Relaxed surfaces of Pt15Hg2Te2Bi8Pb4 (R-3m)

Miller indices refer to the conventional cell with roughly a = 4.3 Å, c = 128.3 Å. A slab's termination, or an adsorbate's site, needn't be the most stable one. Unless it was free, the lattice is the bulk crystal's, which may come from another functional.

A (0001) slab (8 Bi, 2 Hg, 4 Pb, 15 Pt and 2 Te atoms), relaxed in RPBE:
31
Lattice="4.4282 0 0 -2.2141 3.8349 0 0 0 56.4357" pbc="T T F"
Hg 0 0 7.317
Pt 0 2.557 8.609
Te 2.214 1.278 9.923
Pt 0 2.557 11.348
Bi 0 0 12.719
Pt 0 2.557 14.149
Bi 2.214 1.278 15.557
Pt 0 2.557 16.963
Pb 0 0 18.367
Pt 0 2.557 19.776
Bi 2.214 1.278 21.17
Pt 0 2.557 22.586
Pb 0 0 23.986
Pt 0 2.557 25.396
Bi 2.214 1.278 26.807
Pt 0 2.557 28.218
Bi 0 0 29.629
Pt 0 2.557 31.04
Pb 2.214 1.278 32.45
Pt 0 2.557 33.85
Bi 0 0 35.266
Pt 0 2.557 36.66
Pb 2.214 1.278 38.069
Pt 0 2.557 39.473
Bi 0 0 40.879
Pt 0 2.557 42.287
Bi 2.214 1.278 43.717
Pt 0 2.557 45.088
Te 0 0 46.512
Pt 0 2.557 47.826
Hg 2.214 1.278 49.119

A (0001) slab with O added as an adsorbate (24 Bi, 6 Hg, 1 O, 12 Pb, 45 Pt and 6 Te atoms), relaxed in RPBE with the first 84 atoms held:
94
Lattice="0 7.6698 0 -6.6422 3.8349 0 0 0 56.4357" pbc="T T F"
Hg 0 0 6.067
Hg -2.214 3.835 6.067
Hg -4.428 7.67 6.067
Pt -4.428 2.557 7.359
Pt 0 2.557 7.359
Pt -2.214 6.392 7.359
Te -2.214 1.278 8.673
Te -4.428 5.113 8.673
Te 0 5.113 8.673
Pt -4.428 2.557 10.098
Pt 0 2.557 10.098
Pt -2.214 6.392 10.098
Bi 0 0 11.469
Bi -2.214 3.835 11.469
Bi -4.428 7.67 11.469
Pt -4.428 2.557 12.899
Pt 0 2.557 12.899
Pt -2.214 6.392 12.899
Bi -2.214 1.278 14.307
Bi -4.428 5.113 14.307
Bi 0 5.113 14.307
Pt -4.428 2.557 15.713
Pt 0 2.557 15.713
Pt -2.214 6.392 15.713
Pb 0 0 17.117
Pb -2.214 3.835 17.117
Pb -4.428 7.67 17.117
Pt -4.428 2.557 18.526
Pt 0 2.557 18.526
Pt -2.214 6.392 18.526
Bi -2.214 1.278 19.92
Bi -4.428 5.113 19.92
Bi 0 5.113 19.92
Pt -4.428 2.557 21.336
Pt 0 2.557 21.336
Pt -2.214 6.392 21.336
Pb 0 0 22.736
Pb -2.214 3.835 22.736
Pb -4.428 7.67 22.736
Pt -4.428 2.557 24.146
Pt 0 2.557 24.146
Pt -2.214 6.392 24.146
Bi -2.214 1.278 25.557
Bi -4.428 5.113 25.557
Bi 0 5.113 25.557
Pt -4.428 2.557 26.968
Pt 0 2.557 26.968
Pt -2.214 6.392 26.968
Bi 0 0 28.379
Bi -2.214 3.835 28.379
Bi -4.428 7.67 28.379
Pt -4.428 2.557 29.79
Pt 0 2.557 29.79
Pt -2.214 6.392 29.79
Pb -2.214 1.278 31.2
Pb -4.428 5.113 31.2
Pb 0 5.113 31.2
Pt -4.428 2.557 32.6
Pt 0 2.557 32.6
Pt -2.214 6.392 32.6
Bi 0 0 34.016
Bi -2.214 3.835 34.016
Bi -4.428 7.67 34.016
Pt -4.428 2.557 35.41
Pt 0 2.557 35.41
Pt -2.214 6.392 35.41
Pb -2.214 1.278 36.819
Pb -4.428 5.113 36.819
Pb 0 5.113 36.819
Pt -4.428 2.557 38.223
Pt 0 2.557 38.223
Pt -2.214 6.392 38.223
Bi 0 0 39.629
Bi -2.214 3.835 39.629
Bi -4.428 7.67 39.629
Pt -4.428 2.557 41.037
Pt 0 2.557 41.037
Pt -2.214 6.392 41.037
Bi -2.214 1.278 42.467
Bi -4.428 5.113 42.467
Bi 0 5.113 42.467
Pt -4.428 2.557 43.838
Pt 0 2.557 43.838
Pt -2.214 6.392 43.838
Te -6.601 3.829 45.132
Te -4.402 7.637 45.132
Te -1.885 3.645 45.437
Pt -3.85 2.334 46.579
Pt -1.732 6.002 46.579
Pt -6.436 6.273 46.59
Hg -3.874 4.793 47.947
Hg -2.37 8.208 48.111
Hg -6.079 9.453 48.111
O -5.776 5.891 48.363
